Relaxed structures from a DFT study of H2O adsorbed on bare Si0.5Ge0.5(100), with buckled dimers (p(2×2))

They can include metastable forms and reference structures, such as a clean host or a free molecule. Learned potentials proposed many of the starting structures, and made any amorphous part.

A slab (Ge28H18OSi28), relaxed in r2SCAN+rVV10 with the first 32 atoms held:
75
Lattice="11.0667 0 0 0 11.0667 0 0 0 27" pbc="T T F"
H 3.598 0.842 5.015
H 9.121 0.841 5.006
H 4.704 1.916 5.021
H 10.257 1.954 5.036
H 0.807 3.582 5.037
H 6.372 3.599 5.017
H 1.93 4.685 5.029
H 7.483 4.721 5.046
H 9.133 6.326 5.044
H 3.584 6.371 5
H 4.724 7.489 5.036
H 10.237 7.505 5.044
H 0.831 9.102 5.049
H 6.342 9.119 5.042
H 1.928 10.234 5.017
H 7.467 10.225 5.018
Ge 2.767 0 5.959
Ge 8.3 0 5.959
Si 0 2.767 5.959
Ge 5.533 2.767 5.959
Ge 2.767 5.533 5.959
Si 8.3 5.533 5.959
Si 0 8.3 5.959
Si 5.533 8.3 5.959
Si 1.383 1.383 7.343
Ge 6.917 1.383 7.343
Si 4.15 4.15 7.343
Ge 9.683 4.15 7.343
Si 1.383 6.917 7.343
Si 6.917 6.917 7.343
Ge 4.15 9.683 7.343
Ge 9.683 9.683 7.343
Si 2.711 2.83 8.671
Si 0.045 5.523 8.704
Ge 5.545 5.516 8.722
Ge 2.77 8.253 8.741
Si 8.247 8.323 8.688
Si 5.542 11.062 8.717
Ge 11.064 0.035 8.76
Ge 8.347 2.719 8.791
Ge 4.114 1.426 9.976
Ge 9.656 6.921 9.98
Si 1.417 9.691 10.034
Si 1.35 4.14 10.142
Si 6.957 4.148 10.062
Si 9.728 1.379 10.246
Ge 4.175 6.886 10.228
Ge 6.892 9.681 10.173
Si 2.765 0.005 11.317
Ge 5.573 2.767 11.411
Si 8.288 5.551 11.356
Ge 0.015 8.319 11.392
Si 0.044 2.759 11.586
Ge 2.739 5.462 11.641
Si 5.533 8.296 11.625
Ge 8.342 11.047 11.659
Si 1.503 1.323 12.838
Si 4.025 9.742 12.768
Ge 9.594 4.181 12.883
Si 7.009 6.873 12.85
Ge 6.935 1.498 13.015
Ge 1.437 7.048 13.028
Si 9.654 9.504 12.979
Ge 4.073 3.939 13.056
Si 6.188 4.817 13.635
Si 0.659 10.354 13.598
Si 10.367 6.279 13.698
Si 4.907 0.546 13.864
Ge 2.411 8.874 14.442
Ge 7.876 3.286 14.534
Ge 8.642 7.829 14.47
Ge 3.123 2.147 14.552
H 6.174 10.214 15.516
O 5.358 10.739 15.582
H 4.635 10.109 15.783

A slab (Ge28H18OSi28), relaxed in r2SCAN+rVV10 with the first 32 atoms held:
75
Lattice="11.0667 0 0 0 11.0667 0 0 0 27" pbc="T T F"
H 3.598 0.842 5.015
H 9.121 0.841 5.006
H 4.704 1.916 5.021
H 10.257 1.954 5.036
H 0.807 3.582 5.037
H 6.372 3.599 5.017
H 1.93 4.685 5.029
H 7.483 4.721 5.046
H 9.133 6.326 5.044
H 3.584 6.371 5
H 4.724 7.489 5.036
H 10.237 7.505 5.044
H 0.831 9.102 5.049
H 6.342 9.119 5.042
H 1.928 10.234 5.017
H 7.467 10.225 5.018
Ge 2.767 0 5.959
Ge 8.3 0 5.959
Si 0 2.767 5.959
Ge 5.533 2.767 5.959
Ge 2.767 5.533 5.959
Si 8.3 5.533 5.959
Si 0 8.3 5.959
Si 5.533 8.3 5.959
Si 1.383 1.383 7.343
Ge 6.917 1.383 7.343
Si 4.15 4.15 7.343
Ge 9.683 4.15 7.343
Si 1.383 6.917 7.343
Si 6.917 6.917 7.343
Ge 4.15 9.683 7.343
Ge 9.683 9.683 7.343
Si 2.711 2.83 8.67
Si 0.043 5.525 8.704
Ge 5.548 5.514 8.722
Ge 2.771 8.254 8.739
Si 8.248 8.323 8.69
Si 5.542 11.061 8.717
Ge 11.062 0.034 8.76
Ge 8.347 2.719 8.791
Ge 4.113 1.425 9.975
Ge 9.653 6.919 9.985
Si 1.413 9.689 10.031
Si 1.349 4.141 10.139
Si 6.956 4.144 10.064
Si 9.722 1.374 10.247
Ge 4.182 6.892 10.223
Ge 6.895 9.683 10.177
Si 2.762 0.002 11.312
Ge 5.574 2.759 11.413
Si 8.285 5.547 11.362
Ge 0.014 8.32 11.397
Si 0.038 2.757 11.579
Ge 2.743 5.471 11.626
Si 5.54 8.296 11.629
Ge 8.338 11.047 11.674
Si 1.496 1.324 12.828
Si 4.023 9.739 12.764
Ge 9.595 4.172 12.881
Si 7.021 6.882 12.863
Ge 6.926 1.494 13.034
Ge 4.084 3.963 13.034
Ge 1.441 7.039 13.022
Si 9.652 9.5 12.991
Si 6.196 4.829 13.638
Si 0.657 10.355 13.601
Si 10.372 6.27 13.685
Si 4.877 0.556 13.859
Ge 2.407 8.869 14.432
Ge 3.117 2.179 14.505
Ge 7.876 3.29 14.536
Ge 8.662 7.816 14.489
H 4.456 10.032 15.649
O 5.105 10.774 15.622
H 4.845 0.325 16.324

A slab (Ge28H18OSi28), relaxed in r2SCAN+rVV10 with the first 32 atoms held:
75
Lattice="11.0667 0 0 0 11.0667 0 0 0 27" pbc="T T F"
H 3.598 0.842 5.015
H 9.121 0.841 5.006
H 4.704 1.916 5.021
H 10.257 1.954 5.036
H 0.807 3.582 5.037
H 6.372 3.599 5.017
H 1.93 4.685 5.029
H 7.483 4.721 5.046
H 9.133 6.326 5.044
H 3.584 6.371 5
H 4.724 7.489 5.036
H 10.237 7.505 5.044
H 0.831 9.102 5.049
H 6.342 9.119 5.042
H 1.928 10.234 5.017
H 7.467 10.225 5.018
Ge 2.767 0 5.959
Ge 8.3 0 5.959
Si 0 2.767 5.959
Ge 5.533 2.767 5.959
Ge 2.767 5.533 5.959
Si 8.3 5.533 5.959
Si 0 8.3 5.959
Si 5.533 8.3 5.959
Si 1.383 1.383 7.343
Ge 6.917 1.383 7.343
Si 4.15 4.15 7.343
Ge 9.683 4.15 7.343
Si 1.383 6.917 7.343
Si 6.917 6.917 7.343
Ge 4.15 9.683 7.343
Ge 9.683 9.683 7.343
Si 2.711 2.829 8.671
Si 0.04 5.527 8.701
Ge 5.542 5.519 8.725
Ge 2.771 8.251 8.74
Si 8.245 8.322 8.689
Si 5.549 11.058 8.714
Ge 0.005 0.032 8.763
Ge 8.343 2.719 8.789
Ge 4.101 1.399 9.967
Ge 9.647 6.915 9.982
Si 1.406 9.666 10.042
Si 6.946 4.139 10.063
Si 1.357 4.156 10.136
Si 9.728 1.383 10.237
Ge 4.185 6.902 10.233
Ge 6.893 9.683 10.181
Si 2.774 11.042 11.318
Ge 5.517 2.778 11.408
Si 8.274 5.542 11.357
Ge 11.029 8.331 11.394
Si 0.045 2.773 11.562
Ge 2.716 5.515 11.638
Si 5.538 8.309 11.65
Ge 8.347 11.052 11.658
Si 1.511 1.315 12.759
Si 4.037 9.735 12.847
Ge 9.62 4.206 12.866
Si 7.036 6.896 12.867
Ge 6.968 1.524 13.021
Ge 1.441 7.119 13.024
Si 9.684 9.531 12.979
Ge 4.07 4.011 13.056
Si 4.841 0.697 13.635
Si 6.203 4.855 13.678
Si 10.385 6.32 13.653
Si 0.591 10.499 13.825
Ge 3.096 2.181 14.474
Ge 7.912 3.306 14.524
Ge 8.678 7.844 14.485
Ge 2.388 8.907 14.521
H 10.411 0.814 15.506
O 0.152 0.277 15.559
H 0.884 0.894 15.771

A slab (Ge28H18OSi28), relaxed in r2SCAN+rVV10 with the first 32 atoms held:
75
Lattice="11.0667 0 0 0 11.0667 0 0 0 27" pbc="T T F"
H 3.598 0.842 5.015
H 9.121 0.841 5.006
H 4.704 1.916 5.021
H 10.257 1.954 5.036
H 0.807 3.582 5.037
H 6.372 3.599 5.017
H 1.93 4.685 5.029
H 7.483 4.721 5.046
H 9.133 6.326 5.044
H 3.584 6.371 5
H 4.724 7.489 5.036
H 10.237 7.505 5.044
H 0.831 9.102 5.049
H 6.342 9.119 5.042
H 1.928 10.234 5.017
H 7.467 10.225 5.018
Ge 2.767 0 5.959
Ge 8.3 0 5.959
Si 0 2.767 5.959
Ge 5.533 2.767 5.959
Ge 2.767 5.533 5.959
Si 8.3 5.533 5.959
Si 0 8.3 5.959
Si 5.533 8.3 5.959
Si 1.383 1.383 7.343
Ge 6.917 1.383 7.343
Si 4.15 4.15 7.343
Ge 9.683 4.15 7.343
Si 1.383 6.917 7.343
Si 6.917 6.917 7.343
Ge 4.15 9.683 7.343
Ge 9.683 9.683 7.343
Si 2.709 2.826 8.672
Si 0.039 5.524 8.703
Ge 5.544 5.518 8.723
Ge 2.771 8.259 8.741
Si 8.243 8.324 8.689
Si 5.542 11.052 8.712
Ge 0.006 0.034 8.765
Ge 8.353 2.719 8.788
Ge 4.088 1.381 9.966
Ge 9.627 6.898 9.979
Si 1.349 4.146 10.14
Si 6.945 4.13 10.054
Si 1.406 9.674 10.051
Si 9.738 1.387 10.245
Ge 4.188 6.91 10.226
Ge 6.901 9.694 10.18
Ge 5.518 2.747 11.364
Si 8.255 5.538 11.364
Ge 11.039 8.312 11.381
Si 2.751 11.052 11.362
Si 0.036 2.778 11.595
Ge 2.733 5.496 11.61
Si 5.55 8.317 11.642
Ge 8.347 0.008 11.662
Si 4.064 9.748 12.844
Si 1.514 1.368 12.864
Ge 4.147 3.999 12.941
Ge 9.59 4.208 12.891
Si 7.047 6.91 12.861
Ge 6.984 1.563 13.025
Ge 1.44 7.075 12.999
Si 9.677 9.54 12.982
Si 4.866 0.724 13.627
Si 0.681 10.391 13.635
Si 10.376 6.314 13.659
Si 6.135 4.982 13.853
Ge 3.172 2.254 14.495
Ge 8.681 7.861 14.481
Ge 2.413 8.864 14.473
Ge 7.881 3.34 14.573
H 4.965 6.494 15.488
O 5.452 5.661 15.601
H 4.828 5.022 15.984
